Relaxed structures from a DFT study of N2 adsorbed on hydroxylated monoclinic HfO2(-111), with 2.3 terminal OH, 2.3 bridging OH and 2.3 H2O per nm²

They can include metastable forms and reference structures, such as a clean host or a free molecule. Learned potentials proposed many of the starting structures, and made any amorphous part.

A slab (H24Hf36N2O84), relaxed in r2SCAN+rVV10 with the first 54 atoms held:
146
Lattice="11.8704 0 0 -4.9449 11.0328 0 0 0 28" pbc="T T F"
H 5.781 0.335 5.001
H 0.175 4.016 5.002
H 6.436 7.677 5
H 2.74 1.61 5.149
H 3.403 8.965 5.148
O 3.085 2.509 5.249
H 2.27 3.106 5.204
H 9.008 5.277 5.155
O -2.521 6.178 5.25
H 8.532 6.772 5.204
O 3.746 9.864 5.249
H 2.93 10.46 5.204
O 6.57 0.337 5.549
O 0.965 4.016 5.55
O 7.226 7.679 5.548
H 7.351 2.435 5.778
H 1.745 6.111 5.779
H -3.86 9.795 5.774
O 7.866 3.129 6.224
O 2.26 6.805 6.224
O -3.345 10.486 6.223
O 10.631 0.476 6.784
O 5.026 4.154 6.785
O -0.58 7.831 6.784
O 4.208 0.469 6.934
O -1.397 4.146 6.936
O 4.867 7.824 6.936
Hf 9.511 2.274 7.338
Hf 3.906 5.952 7.338
Hf -1.699 9.63 7.337
Hf 3.778 2.548 7.42
Hf -1.828 6.225 7.42
Hf 4.438 9.903 7.42
O 8.237 0.675 7.487
O 2.632 4.353 7.487
O -2.974 8.031 7.483
Hf 6.253 0.118 7.598
O 1.75 1.951 7.561
Hf 0.649 3.796 7.598
O 8.016 5.628 7.565
Hf 6.913 7.473 7.598
O 2.41 9.307 7.561
Hf 0.501 0.396 7.899
Hf 6.766 4.074 7.9
Hf 1.161 7.751 7.899
O 5.815 2.093 8.199
O 0.21 5.771 8.199
O 6.476 9.449 8.198
O -0.583 2.231 8.48
O 5.682 5.909 8.48
O 0.077 9.586 8.479
O 8.479 3.11 8.806
O 2.873 6.789 8.806
O -2.731 10.466 8.805
O 3.737 2.848 9.459
O -1.866 6.526 9.46
O 4.399 10.2 9.459
O 6.618 0.16 9.838
O 1.014 3.839 9.839
O 7.278 7.518 9.841
O 0.205 0.291 10.021
O 6.469 3.972 10.023
O 0.865 7.647 10.022
Hf 5.461 1.994 10.359
Hf -0.143 5.672 10.36
Hf 6.123 9.348 10.36
O 4.205 0.413 10.603
Hf -0.264 2.292 10.617
O -1.398 4.091 10.606
Hf 5.999 5.972 10.631
O 4.866 7.769 10.608
Hf 0.395 9.646 10.615
O 9.647 1.683 10.811
Hf 8.509 3.486 10.808
O 4.041 5.359 10.816
Hf 2.907 7.161 10.812
O -1.565 9.038 10.813
Hf -2.701 10.839 10.81
Hf 8.393 0.103 11.035
Hf 2.787 3.777 11.039
Hf -2.818 7.456 11.04
O 1.771 1.802 11.397
O 8.037 5.484 11.393
O 2.431 9.158 11.395
O 7.232 1.94 11.567
O 1.629 5.616 11.575
O -3.98 9.292 11.578
O 4.512 2.923 11.94
O -1.09 6.603 11.941
O 5.177 10.282 11.94
O -0.247 2.639 12.631
O 6.012 6.32 12.648
O 0.409 9.998 12.627
O 8.838 3.537 12.938
O -2.378 10.895 12.943
O 3.238 7.219 12.955
O 8.035 0.008 13.175
O 2.429 3.672 13.189
O -3.169 7.354 13.189
Hf 1.482 1.698 13.526
Hf 7.749 5.374 13.519
Hf 2.136 9.059 13.516
Hf 7.595 1.966 13.799
Hf 1.996 5.642 13.801
Hf -3.615 9.318 13.807
O 0.239 0.137 13.869
O 5.609 1.409 13.903
O 6.504 3.811 13.859
O 0.009 5.09 13.908
O 0.899 7.494 13.864
O 6.266 8.764 13.931
Hf 4.472 3.221 13.972
Hf -1.132 6.899 13.974
Hf 5.13 10.588 13.968
Hf -1.27 3.501 14.096
Hf 4.991 7.18 14.14
Hf -0.613 10.855 14.097
O 9.639 1.621 14.484
O 4.037 5.28 14.476
O -1.572 8.975 14.484
O 3.222 1.622 14.638
O -2.376 5.299 14.631
O 3.871 9.014 14.611
O 0.387 2.654 15.199
O 6.702 6.304 15.184
O 1.046 10.011 15.197
H 0.902 3.357 15.632
H 7.213 6.999 15.633
H 1.561 10.72 15.623
O 7.268 1.69 15.846
O 1.676 5.394 15.852
O -3.937 9.066 15.859
H 5.968 2.626 16.198
O 5.17 3.244 16.157
H 5.549 4.131 16.235
H 0.363 6.327 16.207
O -0.445 6.928 16.16
H 6.633 9.995 16.194
O 5.812 10.584 16.163
H 11.093 0.451 16.281
H -0.093 7.825 16.254
H 8.062 1.69 16.388
H 2.472 5.345 16.388
H -3.142 9.076 16.399
N 4.545 7.388 16.696
N 4.359 7.558 17.758

A slab (H24Hf36N2O84), relaxed in r2SCAN+rVV10 with the first 54 atoms held:
146
Lattice="11.8704 0 0 -4.9449 11.0328 0 0 0 28" pbc="T T F"
H 5.781 0.335 5.001
H 0.175 4.016 5.002
H 6.436 7.677 5
H 2.74 1.61 5.149
H 3.403 8.965 5.148
O 3.085 2.509 5.249
H 2.27 3.106 5.204
H 9.008 5.277 5.155
O -2.521 6.178 5.25
H 8.532 6.772 5.204
O 3.746 9.864 5.249
H 2.93 10.46 5.204
O 6.57 0.337 5.549
O 0.965 4.016 5.55
O 7.226 7.679 5.548
H 7.351 2.435 5.778
H 1.745 6.111 5.779
H -3.86 9.795 5.774
O 7.866 3.129 6.224
O 2.26 6.805 6.224
O -3.345 10.486 6.223
O 10.631 0.476 6.784
O 5.026 4.154 6.785
O -0.58 7.831 6.784
O 4.208 0.469 6.934
O -1.397 4.146 6.936
O 4.867 7.824 6.936
Hf 9.511 2.274 7.338
Hf 3.906 5.952 7.338
Hf -1.699 9.63 7.337
Hf 3.778 2.548 7.42
Hf -1.828 6.225 7.42
Hf 4.438 9.903 7.42
O 8.237 0.675 7.487
O 2.632 4.353 7.487
O -2.974 8.031 7.483
Hf 6.253 0.118 7.598
O 1.75 1.951 7.561
Hf 0.649 3.796 7.598
O 8.016 5.628 7.565
Hf 6.913 7.473 7.598
O 2.41 9.307 7.561
Hf 0.501 0.396 7.899
Hf 6.766 4.074 7.9
Hf 1.161 7.751 7.899
O 5.815 2.093 8.199
O 0.21 5.771 8.199
O 6.476 9.449 8.198
O -0.583 2.231 8.48
O 5.682 5.909 8.48
O 0.077 9.586 8.479
O 8.479 3.11 8.806
O 2.873 6.789 8.806
O -2.731 10.466 8.805
O 3.738 2.845 9.459
O -1.868 6.526 9.459
O 4.4 10.202 9.46
O 6.618 0.162 9.841
O 1.013 3.838 9.838
O 7.279 7.516 9.84
O 0.205 0.291 10.022
O 6.47 3.969 10.022
O 0.864 7.649 10.022
Hf 5.462 1.993 10.36
Hf -0.144 5.672 10.359
Hf 6.123 9.349 10.36
O 4.206 0.413 10.607
Hf -0.265 2.291 10.615
O -1.4 4.091 10.604
Hf 6.001 5.969 10.618
O 4.867 7.769 10.606
Hf 0.394 9.649 10.63
O 9.646 1.682 10.813
Hf 8.509 3.483 10.81
O 4.042 5.361 10.81
Hf 2.904 7.164 10.808
O -1.564 9.037 10.816
Hf -2.698 10.838 10.812
Hf 8.393 0.101 11.039
Hf 2.788 3.781 11.035
Hf -2.817 7.454 11.04
O 1.771 1.802 11.395
O 8.037 5.48 11.398
O 2.432 9.161 11.393
O 7.23 1.936 11.578
O 1.627 5.618 11.567
O -3.976 9.293 11.575
O 4.517 2.927 11.94
O -1.093 6.601 11.94
O 5.176 10.28 11.941
O -0.252 2.642 12.628
O 6.019 6.316 12.631
O 0.407 9.997 12.647
O 8.833 3.539 12.944
O 3.233 7.214 12.938
O -2.367 10.896 12.955
O 2.43 3.685 13.175
O -3.175 7.349 13.189
O 3.097 11.031 13.188
Hf 1.476 1.703 13.516
Hf 7.747 5.375 13.526
Hf 2.144 9.051 13.519
Hf 7.595 1.962 13.807
Hf 1.99 5.642 13.799
Hf -3.609 9.319 13.801
O 0.24 0.138 13.866
O 5.606 1.408 13.93
O 6.504 3.814 13.871
O 0.004 5.086 13.903
O 0.899 7.488 13.86
O 6.274 8.767 13.907
Hf 4.47 3.232 13.968
Hf -1.133 6.898 13.973
Hf 5.134 10.576 13.974
Hf -1.273 3.499 14.097
Hf 4.996 7.178 14.096
Hf -0.614 10.856 14.14
O 9.638 1.619 14.485
O 4.033 5.298 14.485
O -1.568 8.958 14.478
O 3.211 1.658 14.611
O 9.488 5.299 14.638
O 3.89 8.976 14.63
O 0.386 2.656 15.197
O 6.653 6.332 15.199
O 1.099 9.981 15.183
H 0.902 3.365 15.622
H 7.168 7.036 15.631
H 1.611 10.677 15.631
O 1.662 5.364 15.846
O 7.272 1.707 15.859
O -3.93 9.065 15.851
H 5.973 2.638 16.194
O 5.153 3.227 16.164
H 0.362 6.301 16.198
O -0.435 6.919 16.158
H -0.057 7.806 16.237
H 6.626 9.998 16.207
O 5.82 10.6 16.161
H 11.119 0.463 16.257
H 5.489 4.127 16.281
H 8.068 1.717 16.399
H 2.456 5.364 16.388
H -3.134 9.019 16.388
N 3.92 0.057 16.701
N 3.771 0.251 17.765

A slab (H24Hf36N2O84), relaxed in r2SCAN+rVV10 with the first 54 atoms held:
146
Lattice="11.8704 0 0 -4.9449 11.0328 0 0 0 28" pbc="T T F"
H 5.781 0.335 5.001
H 0.175 4.016 5.002
H 6.436 7.677 5
H 2.74 1.61 5.149
H 3.403 8.965 5.148
O 3.085 2.509 5.249
H 2.27 3.106 5.204
H 9.008 5.277 5.155
O -2.521 6.178 5.25
H 8.532 6.772 5.204
O 3.746 9.864 5.249
H 2.93 10.46 5.204
O 6.57 0.337 5.549
O 0.965 4.016 5.55
O 7.226 7.679 5.548
H 7.351 2.435 5.778
H 1.745 6.111 5.779
H -3.86 9.795 5.774
O 7.866 3.129 6.224
O 2.26 6.805 6.224
O -3.345 10.486 6.223
O 10.631 0.476 6.784
O 5.026 4.154 6.785
O -0.58 7.831 6.784
O 4.208 0.469 6.934
O -1.397 4.146 6.936
O 4.867 7.824 6.936
Hf 9.511 2.274 7.338
Hf 3.906 5.952 7.338
Hf -1.699 9.63 7.337
Hf 3.778 2.548 7.42
Hf -1.828 6.225 7.42
Hf 4.438 9.903 7.42
O 8.237 0.675 7.487
O 2.632 4.353 7.487
O -2.974 8.031 7.483
Hf 6.253 0.118 7.598
O 1.75 1.951 7.561
Hf 0.649 3.796 7.598
O 8.016 5.628 7.565
Hf 6.913 7.473 7.598
O 2.41 9.307 7.561
Hf 0.501 0.396 7.899
Hf 6.766 4.074 7.9
Hf 1.161 7.751 7.899
O 5.815 2.093 8.199
O 0.21 5.771 8.199
O 6.476 9.449 8.198
O -0.583 2.231 8.48
O 5.682 5.909 8.48
O 0.077 9.586 8.479
O 8.479 3.11 8.806
O 2.873 6.789 8.806
O -2.731 10.466 8.805
O 3.739 2.848 9.46
O -1.866 6.524 9.459
O 4.398 10.203 9.459
O 6.619 0.161 9.839
O 1.013 3.84 9.841
O 7.279 7.516 9.838
O 0.204 0.294 10.022
O 6.47 3.969 10.022
O 0.865 7.647 10.022
Hf 5.462 1.994 10.36
Hf -0.143 5.671 10.36
Hf 6.122 9.35 10.359
O 4.207 0.414 10.605
Hf -0.266 2.295 10.63
O -1.399 4.091 10.607
Hf 6 5.969 10.615
O 4.865 7.769 10.603
Hf 0.396 9.647 10.617
O 9.646 1.682 10.817
Hf 8.512 3.483 10.812
O 4.04 5.361 10.813
Hf 2.904 7.162 10.81
O -1.563 9.039 10.811
Hf -2.702 10.842 10.807
Hf 8.393 0.1 11.04
Hf 2.788 3.779 11.039
Hf -2.817 7.459 11.035
O 1.772 1.807 11.393
O 8.036 5.48 11.395
O 2.432 9.158 11.397
O 7.234 1.938 11.575
O 1.625 5.614 11.578
O -3.978 9.296 11.567
O 4.515 2.925 11.941
O -1.088 6.605 11.94
O 5.172 10.278 11.94
O -0.253 2.644 12.647
O 6.014 6.322 12.628
O 0.414 9.996 12.63
O 3.228 7.218 12.943
O -2.372 10.893 12.938
O 8.843 3.542 12.955
O 2.436 3.677 13.189
O -3.175 7.364 13.175
O 3.09 11.028 13.189
Hf 1.484 1.697 13.518
Hf 7.742 5.381 13.516
Hf 2.143 9.053 13.526
Hf 7.601 1.965 13.801
Hf 1.99 5.641 13.807
Hf -3.615 9.321 13.798
O 0.239 0.134 13.859
O 5.615 1.413 13.909
O 6.505 3.817 13.863
O 0.001 5.087 13.932
O 0.899 7.493 13.868
O 6.269 8.765 13.904
Hf 4.474 3.222 13.974
Hf -1.135 6.911 13.968
Hf 5.132 10.577 13.972
Hf -1.274 3.502 14.14
Hf 4.992 7.178 14.097
Hf -0.609 10.857 14.096
O 9.643 1.604 14.477
O 4.033 5.298 14.484
O -1.571 8.977 14.484
O 3.23 1.622 14.63
O 9.477 5.337 14.611
O 3.882 8.978 14.638
O 0.438 2.626 15.183
O 6.651 6.333 15.197
O 1.047 10.009 15.199
H 0.95 3.321 15.632
H 7.167 7.042 15.624
H 1.562 10.711 15.633
O -3.941 9.046 15.846
O 7.282 1.721 15.853
O 1.668 5.391 15.859
H 11.153 0.455 16.236
H 5.969 2.654 16.207
O 5.16 3.253 16.16
H 0.369 6.32 16.194
O -0.452 6.909 16.163
H 6.629 9.982 16.198
O 5.831 10.6 16.157
H 5.511 4.15 16.253
H -0.116 7.809 16.279
H 8.078 1.676 16.389
H 2.464 5.402 16.399
H -3.147 9.046 16.388
N 10.178 3.735 16.699
N 10.022 3.93 17.763

A slab (H24Hf36N2O84), relaxed in r2SCAN+rVV10 with the first 54 atoms held:
146
Lattice="11.8704 0 0 -4.9449 11.0328 0 0 0 28" pbc="T T F"
H 5.781 0.335 5.001
H 0.175 4.016 5.002
H 6.436 7.677 5
H 2.74 1.61 5.149
H 3.403 8.965 5.148
O 3.085 2.509 5.249
H 2.27 3.106 5.204
H 9.008 5.277 5.155
O -2.521 6.178 5.25
H 8.532 6.772 5.204
O 3.746 9.864 5.249
H 2.93 10.46 5.204
O 6.57 0.337 5.549
O 0.965 4.016 5.55
O 7.226 7.679 5.548
H 7.351 2.435 5.778
H 1.745 6.111 5.779
H -3.86 9.795 5.774
O 7.866 3.129 6.224
O 2.26 6.805 6.224
O -3.345 10.486 6.223
O 10.631 0.476 6.784
O 5.026 4.154 6.785
O -0.58 7.831 6.784
O 4.208 0.469 6.934
O -1.397 4.146 6.936
O 4.867 7.824 6.936
Hf 9.511 2.274 7.338
Hf 3.906 5.952 7.338
Hf -1.699 9.63 7.337
Hf 3.778 2.548 7.42
Hf -1.828 6.225 7.42
Hf 4.438 9.903 7.42
O 8.237 0.675 7.487
O 2.632 4.353 7.487
O -2.974 8.031 7.483
Hf 6.253 0.118 7.598
O 1.75 1.951 7.561
Hf 0.649 3.796 7.598
O 8.016 5.628 7.565
Hf 6.913 7.473 7.598
O 2.41 9.307 7.561
Hf 0.501 0.396 7.899
Hf 6.766 4.074 7.9
Hf 1.161 7.751 7.899
O 5.815 2.093 8.199
O 0.21 5.771 8.199
O 6.476 9.449 8.198
O -0.583 2.231 8.48
O 5.682 5.909 8.48
O 0.077 9.586 8.479
O 8.479 3.11 8.806
O 2.873 6.789 8.806
O -2.731 10.466 8.805
O 3.739 2.847 9.46
O -1.867 6.523 9.459
O 4.398 10.203 9.459
O 6.619 0.161 9.839
O 1.013 3.84 9.841
O 7.278 7.516 9.838
O 0.204 0.294 10.022
O 6.47 3.969 10.022
O 0.865 7.647 10.021
Hf 5.462 1.994 10.36
Hf -0.143 5.671 10.36
Hf 6.122 9.35 10.359
O 4.207 0.414 10.606
Hf -0.266 2.295 10.63
O -1.399 4.091 10.608
Hf 6 5.969 10.616
O 4.865 7.769 10.604
Hf 0.396 9.647 10.617
O 9.646 1.682 10.816
Hf 8.512 3.483 10.812
O 4.04 5.36 10.812
Hf 2.904 7.161 10.81
O -1.564 9.038 10.81
Hf -2.702 10.841 10.807
Hf 8.393 0.099 11.039
Hf 2.787 3.778 11.039
Hf -2.817 7.458 11.035
O 1.771 1.806 11.393
O 8.036 5.48 11.395
O 2.432 9.157 11.398
O 7.234 1.938 11.575
O 1.625 5.614 11.578
O -3.979 9.295 11.567
O 4.515 2.925 11.941
O -1.088 6.605 11.94
O 5.172 10.278 11.94
O -0.253 2.642 12.647
O 6.013 6.32 12.628
O 0.413 9.994 12.631
O 3.227 7.217 12.944
O -2.373 10.892 12.938
O 8.843 3.541 12.955
O 2.436 3.676 13.189
O -3.176 7.363 13.175
O 3.09 11.027 13.189
Hf 1.483 1.696 13.519
Hf 7.741 5.381 13.516
Hf 2.142 9.053 13.526
Hf 7.601 1.964 13.801
Hf 1.99 5.64 13.807
Hf -3.615 9.32 13.799
O 0.239 0.133 13.861
O 5.614 1.412 13.908
O 6.505 3.816 13.865
O 0.001 5.086 13.93
O 0.899 7.492 13.87
O 6.269 8.764 13.903
Hf 4.473 3.221 13.974
Hf -1.135 6.91 13.968
Hf 5.132 10.576 13.972
Hf -1.274 3.502 14.14
Hf 4.992 7.177 14.098
Hf -0.61 10.855 14.096
O 9.642 1.603 14.477
O 4.032 5.297 14.485
O -1.572 8.976 14.485
O 3.229 1.621 14.63
O 9.476 5.336 14.611
O 3.882 8.977 14.638
O 0.438 2.627 15.184
O 6.651 6.333 15.197
O 1.047 10.009 15.199
H 0.95 3.322 15.631
H 7.167 7.042 15.623
H 1.562 10.713 15.632
O -3.943 9.042 15.846
O 7.28 1.714 15.852
O 1.667 5.386 15.859
H 11.154 0.451 16.237
H 5.967 2.647 16.207
O 5.16 3.248 16.161
H 0.367 6.315 16.194
O -0.453 6.905 16.163
H 6.627 9.978 16.198
O 5.83 10.596 16.158
H 5.512 4.145 16.255
H -0.116 7.804 16.282
H 8.076 1.667 16.388
H 2.462 5.396 16.399
H -3.149 9.042 16.388
N 10.16 3.71 16.696
N 9.989 3.878 17.762
